Relaxed structures from a DFT study of the ligand transfer F* + Hacac → acac* + HF, which hands acac to a top Hf atom (originally bonded to 5 F and 1 O) on amorphous HfO2 with 6.7 F per nm²

They can include metastable forms and reference structures, such as a clean host or a free molecule. Learned potentials proposed many of the starting structures, and made any amorphous part.

A slab (C5F8H14Hf28O57), relaxed in r2SCAN+rVV10 with the first 49 atoms held:
112
Lattice="11.0452 0 0 -0.3012 10.8186 0 0 0 30" pbc="T T F"
H 3.936 6.808 6
O 4.147 7.473 6.655
H 0.503 1.544 7.021
H 2.618 3.776 7.005
O 1.034 0.885 7.479
O 1.971 3.436 7.627
H 6.892 8.544 7.691
O 1.544 9.102 7.87
O 9.528 8.735 8.066
Hf 3.057 7.979 8.209
H 4.377 10.627 8.22
O 2.018 6.307 8.3
O 4.565 9.685 8.312
O 6.901 8.257 8.61
Hf -0.088 9.996 8.559
O 10.165 4.413 8.75
Hf 2.333 1.742 8.914
O 4.261 1.958 8.916
Hf 1.026 4.792 8.981
H 6.879 6.044 8.958
O 9.872 0.572 9.287
O 6.962 5.309 9.578
O 7.571 2.533 9.751
Hf 8.725 8.243 9.782
O 1.72 0.124 9.932
Hf 5.617 9.168 10.042
O 1.548 3.061 10.13
Hf 8.717 4.309 10.109
O 3.958 7.954 10.117
Hf 5.618 2.347 10.356
O 9.403 6.454 10.389
O 10.53 9.066 10.431
O 5.564 0.263 10.567
Hf 8.797 1.012 10.78
O 7.66 9.826 10.836
O 0.983 5.385 10.872
O 5.046 4.194 10.951
O 6.887 7.56 10.973
O 9.74 2.813 11.216
Hf 6.206 5.764 11.69
O 1.466 8.172 11.661
Hf 0.733 10.249 11.7
Hf -0.152 6.857 11.828
Hf 0.517 3.438 11.92
O 7.726 4.499 11.956
O 4.279 2.079 12.061
O 6.846 1.814 12.203
Hf 3.387 7.977 12.179
O 5.192 9.052 12.168
O 9.956 0.185 12.262
O 0.989 1.501 12.343
O 4.187 6.15 12.364
O 10.288 5.047 12.606
O 2.793 10.201 12.585
Hf 5.141 0.305 12.662
Hf 7.384 8.716 12.735
Hf 4.025 3.966 12.799
O 9.412 8.121 12.799
O 2.04 4.134 13.175
O 6.86 6.842 13.389
O 6.671 10.441 13.53
Hf 7.374 3.162 13.627
O 5.769 4.376 13.656
O 0.432 9.901 13.718
O 0.397 6.86 13.926
Hf 10.753 1.08 13.985
O -0.04 3.161 14.233
O 2.964 8.104 14.237
O 8.82 1.801 14.322
O 3.774 2.799 14.533
O 4.444 0.16 14.598
Hf 10.284 5.131 14.587
Hf 10.139 8.617 14.747
O 8.295 4.742 14.763
Hf 2.227 10.119 14.756
O 7.908 8.679 14.887
O 1.544 1.211 15.018
Hf 1.904 3.339 15.114
Hf 7.877 0.19 15.187
O 6.446 1.843 15.165
Hf 7.509 6.626 15.239
O 9.586 10.524 15.329
O 3.29 5.248 15.381
Hf 1.88 6.872 15.398
O 9.493 6.825 15.618
F 5.481 7.2 15.725
O 0.825 5.038 15.846
Hf 4.589 1.684 15.948
O 0.938 8.624 15.865
F 2.942 10.777 16.635
F 5.197 3.697 16.655
Hf 4.625 5.627 16.756
F 2.829 2.72 16.874
F 6.787 5.691 16.955
F 6.951 10.636 16.989
F 3.135 7.112 17.077
O 5.104 1.205 17.97
H 7.185 2.831 18.171
H 4.19 10.324 18.165
F 4.378 5.41 18.644
O 4.377 9.54 18.732
C 5.915 1.33 18.943
C 6.645 2.617 19.097
H 5.922 3.428 19.22
C 5.23 9.841 19.676
C 6.109 0.266 19.839
H 7.335 2.6 19.937
H 5.892 7.855 19.967
C 5.528 8.693 20.567
H 6.807 0.396 20.653
H 4.606 8.352 21.042
H 6.263 8.948 21.326

A slab (C5F8H14Hf28O57), relaxed in r2SCAN+rVV10 with the first 49 atoms held:
112
Lattice="11.0452 0 0 -0.3012 10.8186 0 0 0 30" pbc="T T F"
H 3.936 6.808 6
O 4.147 7.473 6.655
H 0.503 1.544 7.021
H 2.618 3.776 7.005
O 1.034 0.885 7.479
O 1.971 3.436 7.627
H 6.892 8.544 7.691
O 1.544 9.102 7.87
O 9.528 8.735 8.066
Hf 3.057 7.979 8.209
H 4.377 10.627 8.22
O 2.018 6.307 8.3
O 4.565 9.685 8.312
O 6.901 8.257 8.61
Hf -0.088 9.996 8.559
O 10.165 4.413 8.75
Hf 2.333 1.742 8.914
O 4.261 1.958 8.916
Hf 1.026 4.792 8.981
H 6.879 6.044 8.958
O 9.872 0.572 9.287
O 6.962 5.309 9.578
O 7.571 2.533 9.751
Hf 8.725 8.243 9.782
O 1.72 0.124 9.932
Hf 5.617 9.168 10.042
O 1.548 3.061 10.13
Hf 8.717 4.309 10.109
O 3.958 7.954 10.117
Hf 5.618 2.347 10.356
O 9.403 6.454 10.389
O 10.53 9.066 10.431
O 5.564 0.263 10.567
Hf 8.797 1.012 10.78
O 7.66 9.826 10.836
O 0.983 5.385 10.872
O 5.046 4.194 10.951
O 6.887 7.56 10.973
O 9.74 2.813 11.216
Hf 6.206 5.764 11.69
O 1.466 8.172 11.661
Hf 0.733 10.249 11.7
Hf -0.152 6.857 11.828
Hf 0.517 3.438 11.92
O 7.726 4.499 11.956
O 4.279 2.079 12.061
O 6.846 1.814 12.203
Hf 3.387 7.977 12.179
O 5.192 9.052 12.168
O 9.961 0.183 12.259
O 0.99 1.504 12.348
O 4.185 6.15 12.363
O 10.289 5.049 12.61
O 2.791 10.206 12.586
Hf 5.141 0.307 12.662
Hf 7.388 8.71 12.729
Hf 4.029 3.962 12.803
O 9.416 8.123 12.801
O 2.043 4.127 13.177
O 6.869 6.838 13.387
O 6.686 10.442 13.509
Hf 7.372 3.159 13.628
O 5.77 4.381 13.652
O 0.436 9.907 13.724
O 0.395 6.864 13.93
Hf 10.752 1.08 13.986
O -0.043 3.163 14.235
O 2.96 8.11 14.235
O 8.82 1.796 14.307
O 3.773 2.775 14.541
O 4.455 0.141 14.595
Hf 10.283 5.131 14.591
Hf 10.14 8.62 14.749
O 8.293 4.744 14.775
Hf 2.233 10.13 14.767
O 7.907 8.68 14.888
O 1.536 1.216 15.029
O 6.442 1.834 15.119
Hf 1.904 3.334 15.111
Hf 7.868 0.187 15.166
Hf 7.507 6.63 15.242
O 9.578 10.524 15.335
O 3.288 5.257 15.358
Hf 1.879 6.88 15.394
O 9.494 6.829 15.626
F 5.476 7.193 15.696
O 0.826 5.038 15.851
O 0.942 8.634 15.87
Hf 4.6 1.665 15.955
F 3.27 0.035 16.637
F 5.24 3.729 16.558
Hf 4.615 5.624 16.734
F 2.847 2.758 16.882
F 6.758 10.649 16.912
F 6.786 5.733 16.987
F 3.147 7.132 17.062
H 7.083 1.607 17.743
O 7.841 2.218 17.914
O 5.277 1.556 18.01
H 8.791 4.652 18.337
F 4.236 5.302 18.585
C 7.517 3.068 18.86
C 5.187 2.31 19.036
H 3.075 2.108 19.117
C 8.607 4.01 19.203
H 9.53 3.462 19.4
C 6.281 3.082 19.473
C 3.901 2.339 19.785
H 8.349 4.632 20.054
H 3.749 3.301 20.269
H 6.123 3.78 20.281
H 3.945 1.562 20.556

A slab (C5F8H14Hf28O57), relaxed in r2SCAN+rVV10 with the first 49 atoms held:
112
Lattice="11.0452 0 0 -0.3012 10.8186 0 0 0 30" pbc="T T F"
H 3.936 6.808 6
O 4.147 7.473 6.655
H 0.503 1.544 7.021
H 2.618 3.776 7.005
O 1.034 0.885 7.479
O 1.971 3.436 7.627
H 6.892 8.544 7.691
O 1.544 9.102 7.87
O 9.528 8.735 8.066
Hf 3.057 7.979 8.209
H 4.377 10.627 8.22
O 2.018 6.307 8.3
O 4.565 9.685 8.312
O 6.901 8.257 8.61
Hf -0.088 9.996 8.559
O 10.165 4.413 8.75
Hf 2.333 1.742 8.914
O 4.261 1.958 8.916
Hf 1.026 4.792 8.981
H 6.879 6.044 8.958
O 9.872 0.572 9.287
O 6.962 5.309 9.578
O 7.571 2.533 9.751
Hf 8.725 8.243 9.782
O 1.72 0.124 9.932
Hf 5.617 9.168 10.042
O 1.548 3.061 10.13
Hf 8.717 4.309 10.109
O 3.958 7.954 10.117
Hf 5.618 2.347 10.356
O 9.403 6.454 10.389
O 10.53 9.066 10.431
O 5.564 0.263 10.567
Hf 8.797 1.012 10.78
O 7.66 9.826 10.836
O 0.983 5.385 10.872
O 5.046 4.194 10.951
O 6.887 7.56 10.973
O 9.74 2.813 11.216
Hf 6.206 5.764 11.69
O 1.466 8.172 11.661
Hf 0.733 10.249 11.7
Hf -0.152 6.857 11.828
Hf 0.517 3.438 11.92
O 7.726 4.499 11.956
O 4.279 2.079 12.061
O 6.846 1.814 12.203
Hf 3.387 7.977 12.179
O 5.192 9.052 12.168
O 9.959 0.185 12.262
O 0.989 1.504 12.35
O 4.185 6.15 12.363
O 10.292 5.048 12.612
O 2.789 10.204 12.586
Hf 5.143 0.306 12.658
Hf 7.387 8.711 12.731
Hf 4.025 3.965 12.799
O 9.416 8.122 12.796
O 2.04 4.134 13.178
O 6.862 6.84 13.388
O 6.679 10.441 13.516
Hf 7.374 3.16 13.63
O 5.767 4.376 13.652
O 0.433 9.906 13.722
O 0.397 6.867 13.931
Hf 10.75 1.082 13.99
O -0.039 3.163 14.242
O 2.962 8.109 14.234
O 8.82 1.8 14.315
O 3.77 2.791 14.535
O 4.446 0.155 14.589
Hf 10.283 5.134 14.593
Hf 10.138 8.619 14.746
O 8.293 4.747 14.763
Hf 2.228 10.127 14.759
O 7.913 8.678 14.877
O 1.541 1.21 15.032
O 6.445 1.833 15.149
Hf 1.904 3.344 15.118
Hf 7.864 0.184 15.176
Hf 7.508 6.629 15.242
O 9.58 10.526 15.341
O 3.285 5.254 15.382
Hf 1.884 6.88 15.399
O 9.495 6.831 15.622
F 5.48 7.201 15.708
Hf 4.58 1.671 15.946
O 0.825 5.044 15.852
O 0.946 8.638 15.871
F 3.289 0.017 16.646
F 5.235 3.715 16.597
Hf 4.628 5.624 16.751
F 2.843 2.733 16.881
F 6.815 10.538 16.914
F 6.786 5.717 16.968
F 3.16 7.155 17.057
H 6.841 2.406 17.77
O 5.364 1.537 17.954
O 7.766 2.479 18.114
F 4.276 5.369 18.607
H 4.223 9.862 18.658
C 5.602 0.819 18.979
H 9.925 1.287 19.077
C 7.866 1.717 19.179
H 3.592 0.308 19.418
C 4.274 10.654 19.411
C 6.827 0.948 19.661
C 9.219 1.73 19.784
H 9.54 2.76 19.951
H 4.504 10.219 20.38
H 7.002 0.344 20.538
H 9.25 1.172 20.716

A slab (C5F7H13Hf28O57), relaxed in r2SCAN+rVV10 with the first 49 atoms held:
110
Lattice="11.0452 0 0 -0.3012 10.8186 0 0 0 30" pbc="T T F"
H 3.936 6.808 6
O 4.147 7.473 6.655
H 0.503 1.544 7.021
H 2.618 3.776 7.005
O 1.034 0.885 7.479
O 1.971 3.436 7.627
H 6.892 8.544 7.691
O 1.544 9.102 7.87
O 9.528 8.735 8.066
Hf 3.057 7.979 8.209
H 4.377 10.627 8.22
O 2.018 6.307 8.3
O 4.565 9.685 8.312
O 6.901 8.257 8.61
Hf -0.088 9.996 8.559
O 10.165 4.413 8.75
Hf 2.333 1.742 8.914
O 4.261 1.958 8.916
Hf 1.026 4.792 8.981
H 6.879 6.044 8.958
O 9.872 0.572 9.287
O 6.962 5.309 9.578
O 7.571 2.533 9.751
Hf 8.725 8.243 9.782
O 1.72 0.124 9.932
Hf 5.617 9.168 10.042
O 1.548 3.061 10.13
Hf 8.717 4.309 10.109
O 3.958 7.954 10.117
Hf 5.618 2.347 10.356
O 9.403 6.454 10.389
O 10.53 9.066 10.431
O 5.564 0.263 10.567
Hf 8.797 1.012 10.78
O 7.66 9.826 10.836
O 0.983 5.385 10.872
O 5.046 4.194 10.951
O 6.887 7.56 10.973
O 9.74 2.813 11.216
Hf 6.206 5.764 11.69
O 1.466 8.172 11.661
Hf 0.733 10.249 11.7
Hf -0.152 6.857 11.828
Hf 0.517 3.438 11.92
O 7.726 4.499 11.956
O 4.279 2.079 12.061
O 6.846 1.814 12.203
Hf 3.387 7.977 12.179
O 5.192 9.052 12.168
O 9.949 0.165 12.261
O 0.98 1.494 12.357
O 4.135 6.133 12.361
Hf 5.171 0.323 12.642
O 10.298 5.039 12.609
O 2.767 10.194 12.577
Hf 4.024 3.955 12.771
O 9.402 8.094 12.796
Hf 7.369 8.7 12.761
O 2.045 4.101 13.229
O 5.773 4.385 13.534
O 6.747 6.891 13.464
O 6.655 10.458 13.549
Hf 7.382 3.198 13.633
O 0.416 9.879 13.737
O 0.418 6.869 13.916
Hf 10.693 1.033 13.981
O 10.955 3.107 14.221
O 3.006 8.14 14.247
O 8.77 1.727 14.31
O 4.385 0.267 14.517
Hf 10.324 5.125 14.584
O 3.822 2.975 14.681
Hf 10.102 8.606 14.745
Hf 2.248 10.124 14.736
O 8.353 4.693 14.8
O 7.931 8.727 14.835
O 1.509 1.15 15.025
O 6.408 1.967 15.037
Hf 1.846 3.181 15.12
Hf 7.795 0.2 15.204
Hf 7.495 6.605 15.331
Hf 1.91 6.92 15.412
O 9.538 10.525 15.389
O 9.523 6.808 15.598
O 0.964 4.977 15.74
O 1.006 8.623 15.918
Hf 4.655 1.674 15.972
F 6.059 5.338 16.088
O 3.395 6.001 16.32
F 3.4 0.026 16.643
F 6.399 0.148 16.712
F 2.767 2.628 16.871
F 7.001 7.481 16.992
F 5.203 3.19 17.305
Hf 4.631 5.257 17.661
O 4.547 7.136 18.523
H 5.017 9.769 18.631
F 3.416 4.525 18.934
O 6.374 5.233 18.864
C 5.256 7.812 19.35
H 8.94 5.477 19.57
C 4.819 9.221 19.558
C 6.906 6.041 19.698
H 3.742 9.256 19.722
C 6.382 7.301 19.99
C 8.171 5.574 20.341
H 5.345 9.705 20.377
H 6.912 7.934 20.685
H 8.019 4.58 20.763
H 8.524 6.256 21.11
